Relaxed surfaces of Zr2Mo2C3 (R-3m)

Miller indices refer to the conventional cell with roughly a = 3.2 Å, c = 30.0 Å. A slab's termination, or an adsorbate's site, needn't be the most stable one. Unless it was free, the lattice is the bulk crystal's, which may come from another functional.

A (01-18) slab (15 C, 10 Mo and 10 Zr atoms), relaxed in r2SCAN:
35
Lattice="3.1852 0 0 0 12.5202 0 0 0 24.3022" pbc="T T F"
C 0 5.621 7.498
C 0 9.266 7.475
Zr 1.593 7.653 7.551
Zr 1.593 10.958 7.667
C 0 0.198 7.776
Mo 1.593 4.387 7.857
Mo 1.593 1.498 8.092
C 1.593 4.253 9.849
C 1.593 7.642 9.759
Zr 0 6 9.891
Zr 0 9.313 9.859
C 1.593 11.012 9.945
Mo 0 12.443 9.968
Mo 0 2.763 10.057
C 0 2.64 12.141
Zr 1.593 7.707 12.135
Mo 1.593 10.858 12.082
Mo 1.593 1.217 12.22
Zr 1.593 4.368 12.167
C 0 6.037 12.151
C 0 9.435 12.161
Mo 0 9.312 14.245
Mo 0 12.152 14.334
C 1.593 1.063 14.357
Zr 0 2.762 14.443
Zr 0 6.075 14.411
C 1.593 4.432 14.543
C 1.593 7.822 14.453
Mo 1.593 10.577 16.21
Mo 1.593 7.688 16.445
C 0 11.877 16.526
Zr 1.593 1.117 16.636
C 0 2.809 16.827
Zr 1.593 4.422 16.751
C 0 6.454 16.804

A (01-15) slab (15 C, 10 Mo and 10 Zr atoms), relaxed in r2SCAN:
35
Lattice="3.1852 0 0 1.5926 11.1257 0 0 0 26.8415" pbc="T T F"
C 1.593 2.237 7.909
Zr 3.185 0.513 8.117
Mo 3.185 3.545 8.102
C 3.185 9.997 8.24
Zr 1.593 8.397 8.594
C 3.185 6.586 8.856
Mo 1.593 5.371 9.448
Mo 1.593 2.395 10.102
C 3.185 0.983 10.346
Zr 3.185 10.451 10.579
C 1.593 8.823 10.793
Zr 3.185 7.24 11.212
C 1.593 5.496 11.498
Mo 3.185 4.124 11.912
Mo 3.185 1.279 12.486
C 3.185 11.035 12.85
Zr 1.593 9.331 13.098
C 3.185 7.706 13.421
Zr 1.593 6.081 13.744
C 3.185 4.377 13.991
Mo 1.593 3.008 14.356
Mo 1.593 0.162 14.929
C 1.593 9.916 15.344
Zr 3.185 8.172 15.629
C 1.593 6.589 16.048
Zr 3.185 4.961 16.263
C 1.593 3.303 16.496
Mo 3.185 1.891 16.739
Mo 1.593 10.041 17.393
C 3.185 8.826 17.986
Zr 1.593 7.015 18.247
C 3.185 5.415 18.602
Mo 1.593 0.742 18.739
Zr 1.593 3.773 18.725
C 3.185 2.05 18.933

A (0 1 -1 14) slab (21 C, 14 Mo and 14 Zr atoms), relaxed in r2SCAN:
49
Lattice="3.1852 0 0 0 16.3816 0 0 0 26.4426" pbc="T T F"
Zr 0 7.708 7.518
C 1.593 9.115 7.911
Mo 1.593 15.943 7.978
C 0 14.914 8.481
Mo 1.593 2.055 8.639
Zr 0 10.677 8.648
C 0 3.385 8.686
Zr 1.593 5.109 9.166
C 1.593 12.179 9.221
C 0 6.782 9.497
Mo 0 13.414 9.792
Zr 1.593 8.377 10.194
Mo 0 16.29 10.208
C 1.593 1.356 10.548
C 0 9.976 10.803
Zr 0 3.008 11.054
Mo 1.593 11.323 11.247
C 1.593 4.613 11.347
Zr 0 6.184 11.861
Mo 1.593 14.114 12.072
C 0 15.524 12.255
C 1.593 7.804 12.413
Zr 1.593 0.791 12.77
Mo 0 9.187 12.764
C 0 2.416 13.221
Zr 1.593 4.041 13.673
Mo 0 12.027 13.679
C 1.593 13.409 14.029
C 0 5.69 14.188
Mo 1.593 7.1 14.371
Zr 0 15.03 14.581
C 1.593 0.219 15.096
Mo 1.593 9.891 15.196
Zr 0 1.825 15.389
C 0 11.238 15.64
C 1.593 3.476 15.895
Mo 0 4.924 16.235
Zr 1.593 12.837 16.249
Mo 0 7.799 16.651
C 0 14.431 16.946
C 1.593 9.035 17.221
Zr 1.593 16.104 17.276
C 0 1.448 17.757
Mo 1.593 2.777 17.804
Zr 0 10.537 17.794
C 0 6.299 17.962
Mo 1.593 5.271 18.464
C 1.593 12.098 18.532
Zr 0 13.506 18.925

A (0 1 -1 17) slab (21 C, 14 Mo and 14 Zr atoms), relaxed in r2SCAN:
49
Lattice="3.1852 0 0 1.5926 18.6276 0 0 0 25.2924" pbc="T T F"
Zr 3.185 10.625 7.43
C 1.593 11.995 7.937
Mo 1.593 4.851 8.072
C 3.185 6.173 8.218
Mo 3.185 0.253 8.654
Zr 1.593 7.864 8.847
Zr 3.185 13.503 8.798
C 3.185 17.814 9.102
C 3.185 9.519 9.316
Mo 3.185 2.564 9.538
C 1.593 14.967 9.512
C 1.593 3.967 9.87
Zr 1.593 11.047 10.15
Mo 3.185 16.15 10.199
Zr 3.185 5.609 10.52
C 3.185 12.608 10.856
Mo 1.593 0.337 10.979
C 1.593 7.194 10.969
C 3.185 1.714 11.449
Mo 1.593 13.894 11.431
Zr 3.185 8.735 11.636
Zr 1.593 3.288 12.087
C 1.593 10.283 12.35
C 3.185 4.848 12.646
Mo 1.593 16.65 12.553
Mo 3.185 11.674 12.739
C 3.185 18.041 12.942
Zr 1.593 6.408 13.205
Zr 3.185 0.961 13.657
C 3.185 7.982 13.843
Mo 3.185 14.43 13.861
C 1.593 2.502 14.323
Mo 1.593 9.359 14.314
C 1.593 15.716 14.437
Zr 3.185 4.087 14.773
Mo 1.593 12.174 15.093
Zr 3.185 17.277 15.142
C 1.593 5.729 15.423
Mo 3.185 7.132 15.754
C 3.185 13.357 15.78
C 3.185 0.178 15.976
C 1.593 10.51 16.19
Zr 1.593 1.832 16.446
Zr 1.593 14.821 16.494
Mo 3.185 9.443 16.638
C 3.185 3.523 17.074
Mo 1.593 4.845 17.22
C 3.185 16.329 17.356
Zr 1.593 17.699 17.862

A (0 1 -1 11) slab (18 C, 12 Mo and 12 Zr atoms), relaxed in r2SCAN:
42
Lattice="3.1852 0 0 1.5926 14.316 0 0 0 26.3794" pbc="T T F"
C 3.185 5.762 7.542
Mo 1.593 4.474 7.658
Zr 1.593 7.603 7.921
C 3.185 9.234 8.117
Zr 1.593 10.831 8.559
C 3.185 12.564 8.94
Mo 1.593 13.796 9.434
C 1.593 3.683 9.519
Mo 3.185 2.265 9.611
Zr 3.185 5.583 9.941
C 1.593 7.212 10.115
Zr 3.185 8.861 10.464
C 1.593 10.524 10.817
Mo 3.185 11.941 11.058
Mo 1.593 0.423 11.59
C 3.185 1.903 11.605
Zr 1.593 3.592 11.939
C 3.185 5.238 12.157
Zr 1.593 6.893 12.433
C 3.185 8.598 12.754
Mo 1.593 10.014 12.899
Mo 1.593 12.844 13.481
C 3.185 14.259 13.625
Zr 3.185 1.649 13.946
C 1.593 3.303 14.222
Zr 3.185 4.949 14.441
C 1.593 6.638 14.774
Mo 3.185 8.118 14.789
Mo 3.185 10.916 15.321
C 1.593 12.334 15.563
Zr 3.185 13.996 15.916
C 3.185 1.33 16.265
Zr 1.593 2.959 16.439
Mo 1.593 6.276 16.769
C 3.185 4.859 16.86
Mo 1.593 9.061 16.945
C 3.185 10.293 17.44
Zr 1.593 12.027 17.821
C 3.185 13.624 18.262
Zr 3.185 0.939 18.458
Mo 3.185 4.067 18.721
C 1.593 2.779 18.837

A (10-11) slab (12 C, 8 Mo and 8 Zr atoms), relaxed in r2SCAN:
28
Lattice="3.1852 0 0 -1.5926 10.173 0 0 0 25.3198" pbc="T T F"
Zr 1.593 1.358 7.51
C 0 5.935 8.088
C 0 0.093 8.339
Mo 0 3.907 8.411
C 1.593 2.861 9.219
Mo 1.593 6.113 9.198
Zr 0 8.96 9.47
Zr 0 1.526 10.237
C 1.593 7.627 10.606
Mo 1.593 4.13 11.006
C 1.593 0.206 11.21
Mo 0 6.598 11.691
C 0 3.102 11.955
Zr 1.593 9.184 12.304
Zr 1.593 1.737 13.015
C 0 7.819 13.365
Mo 0 4.323 13.628
C 0 0.542 14.109
Mo 1.593 6.791 14.314
C 1.593 3.294 14.714
Zr 0 9.395 15.083
Zr 0 1.961 15.85
Mo 1.593 4.808 16.121
C 1.593 8.06 16.101
Mo 0 7.014 16.909
C 1.593 0.655 16.981
C 0 4.987 17.232
Zr 1.593 9.563 17.81

A (0001) slab (6 C, 4 Mo and 4 Zr atoms), relaxed in r2SCAN:
14
Lattice="3.1852 0 0 -1.5926 2.7585 0 0 0 32.9485" pbc="T T F"
Mo 0 0 7.533
C 1.593 0.919 8.553
Zr 0 1.839 10.046
C 0 0 11.405
Zr 1.593 0.919 12.772
C 0 1.839 14.253
Mo 0 0 15.316
Mo 0 1.839 17.633
C 0 0 18.696
Zr 1.593 0.919 20.177
C 0 1.839 21.544
Zr 0 0 22.903
C 1.593 0.919 24.396
Mo 0 1.839 25.415

A (0 1 -1 20) slab (24 C, 16 Mo and 16 Zr atoms), relaxed in r2SCAN:
56
Lattice="3.1852 0 0 0 20.996 0 0 0 28.5022" pbc="T T F"
Mo 0 12.81 7.717
C 1.593 14.085 7.968
Zr 0 15.757 8.838
Mo 1.593 10.363 8.937
C 0 11.703 9.4
C 1.593 17.264 9.44
Mo 0 8.003 10.221
Zr 1.593 13.277 10.238
Zr 0 18.682 10.282
C 1.593 9.306 10.704
C 0 14.79 10.857
C 1.593 20.25 11.116
Mo 1.593 5.547 11.516
Zr 0 10.84 11.555
Zr 1.593 16.252 11.616
Mo 0 0.303 11.933
C 0 6.847 11.982
C 1.593 12.324 12.289
C 0 17.771 12.358
Zr 1.593 8.372 12.846
Mo 0 2.904 12.882
Zr 0 13.822 13.011
Mo 1.593 19.054 12.97
C 1.593 4.297 13.202
C 0 9.878 13.62
C 1.593 15.328 13.788
Zr 0 5.903 14.146
Mo 0 16.714 14.224
Mo 1.593 0.539 14.278
Zr 1.593 11.349 14.356
C 0 1.925 14.714
C 1.593 7.375 14.882
C 0 12.956 15.3
Zr 1.593 3.43 15.492
Mo 0 19.194 15.532
Mo 1.593 14.349 15.62
Zr 0 8.88 15.656
C 1.593 20.477 16.144
C 0 4.928 16.213
C 1.593 10.405 16.52
Mo 1.593 16.949 16.569
Zr 0 1 16.886
Zr 1.593 6.413 16.947
Mo 0 11.705 16.986
C 0 17.998 17.386
C 1.593 2.462 17.646
C 0 7.946 17.798
Zr 1.593 19.567 18.22
Zr 0 3.975 18.264
Mo 1.593 9.249 18.281
C 1.593 5.549 19.102
C 0 20.985 19.062
Mo 0 6.889 19.565
Zr 1.593 1.496 19.664
C 0 3.167 20.534
Mo 1.593 4.442 20.785

A (0 1 -1 23) slab (27 C, 18 Mo and 18 Zr atoms), relaxed in r2SCAN:
63
Lattice="3.1852 0 0 1.5926 23.4499 0 0 0 29.2006" pbc="T T F"
Mo 3.185 11.461 7.73
C 1.593 12.72 8.053
Mo 1.593 8.958 8.816
Zr 3.185 14.338 9.009
C 3.185 10.269 9.355
C 1.593 15.81 9.691
Mo 3.185 6.541 9.956
Zr 1.593 11.791 10.277
C 1.593 7.811 10.524
Zr 3.185 17.177 10.608
C 3.185 13.265 10.975
Mo 1.593 4.049 11.101
Zr 3.185 9.295 11.463
C 1.593 18.696 11.526
C 3.185 5.311 11.663
Zr 1.593 14.682 11.81
Mo 3.185 1.486 12.26
C 1.593 10.731 12.279
Mo 3.185 19.697 12.397
Zr 1.593 6.777 12.617
C 3.185 16.155 12.634
C 1.593 2.766 12.785
Zr 3.185 12.184 13.076
Mo 1.593 17.401 13.314
C 3.185 8.224 13.475
Mo 3.185 22.219 13.49
Zr 3.185 4.235 13.747
C 3.185 0.145 13.876
C 1.593 13.643 13.93
Zr 1.593 9.646 14.297
Mo 3.185 14.999 14.441
C 1.593 5.668 14.6
Mo 1.593 19.788 14.76
Zr 1.593 1.691 14.903
C 3.185 11.192 15.324
C 3.185 21.143 15.271
Zr 3.185 7.102 15.453
C 3.185 3.113 15.725
Mo 1.593 12.568 15.71
Mo 3.185 17.385 15.887
Zr 1.593 22.603 16.124
C 1.593 8.571 16.415
Zr 1.593 4.56 16.583
C 1.593 18.632 16.567
Mo 1.593 15.09 16.804
C 1.593 0.606 16.922
Mo 3.185 9.851 16.941
Zr 3.185 20.105 17.391
C 3.185 6.026 17.538
Zr 3.185 2.042 17.737
C 3.185 16.091 17.675
Mo 1.593 7.288 18.1
C 1.593 21.522 18.225
Zr 1.593 17.61 18.593
C 1.593 3.525 18.677
Zr 3.185 22.996 18.924
Mo 3.185 4.796 19.244
C 3.185 18.977 19.51
C 3.185 1.068 19.846
Zr 1.593 20.449 20.192
Mo 1.593 2.379 20.384
C 3.185 22.066 21.148
Mo 1.593 23.326 21.47

A (0 1 -1 26) slab (30 C, 20 Mo and 20 Zr atoms), relaxed in r2SCAN:
70
Lattice="3.1852 0 0 0 25.965 0 0 0 29.7319" pbc="T T F"
Mo 0 10.334 7.744
C 1.593 11.578 8.122
Mo 1.593 7.797 8.721
Zr 0 13.151 9.145
C 0 9.081 9.322
Mo 0 5.341 9.754
C 1.593 14.593 9.891
Zr 1.593 10.558 10.304
C 1.593 6.58 10.379
Mo 1.593 2.812 10.77
Zr 0 15.917 10.864
C 0 11.997 11.065
C 0 4.04 11.403
Zr 0 8.019 11.386
Mo 0 0.228 11.797
C 1.593 17.393 11.846
Zr 1.593 13.375 11.96
C 1.593 9.413 12.262
C 1.593 1.471 12.405
Zr 1.593 5.46 12.43
C 0 14.808 12.846
Mo 0 18.353 12.759
Mo 1.593 23.571 12.846
Zr 0 10.828 13.121
Zr 0 2.886 13.442
C 0 6.861 13.353
C 0 24.83 13.421
Mo 1.593 16.022 13.579
C 1.593 12.247 14.033
Mo 0 20.81 13.963
Zr 1.593 8.242 14.237
Zr 1.593 0.288 14.446
C 1.593 4.266 14.362
C 1.593 22.165 14.407
Mo 0 13.576 14.604
Mo 1.593 18.33 15.128
Zr 0 5.653 15.286
C 0 9.74 15.325
C 0 1.674 15.37
Zr 0 23.663 15.495
C 0 19.659 15.698
Mo 1.593 11.096 15.769
Mo 0 15.884 16.153
Zr 1.593 3.055 16.29
C 1.593 7.075 16.31
C 1.593 25.045 16.379
Zr 1.593 21.078 16.611
Mo 0 8.334 16.886
C 1.593 17.098 16.886
Mo 1.593 13.552 16.973
Zr 0 0.48 17.302
C 0 4.47 17.326
C 0 22.493 17.47
Zr 0 18.53 17.772
Mo 1.593 5.712 17.934
C 0 14.512 17.886
C 1.593 1.9 18.328
Zr 1.593 23.887 18.346
C 1.593 19.908 18.667
Zr 1.593 15.989 18.868
Mo 0 3.128 18.962
Zr 0 21.348 19.428
C 0 25.326 19.352
C 0 17.313 19.841
Mo 1.593 0.599 19.978
C 1.593 22.825 20.41
Zr 1.593 18.754 20.587
Mo 0 24.108 21.011
C 0 20.328 21.61
Mo 1.593 21.572 21.988
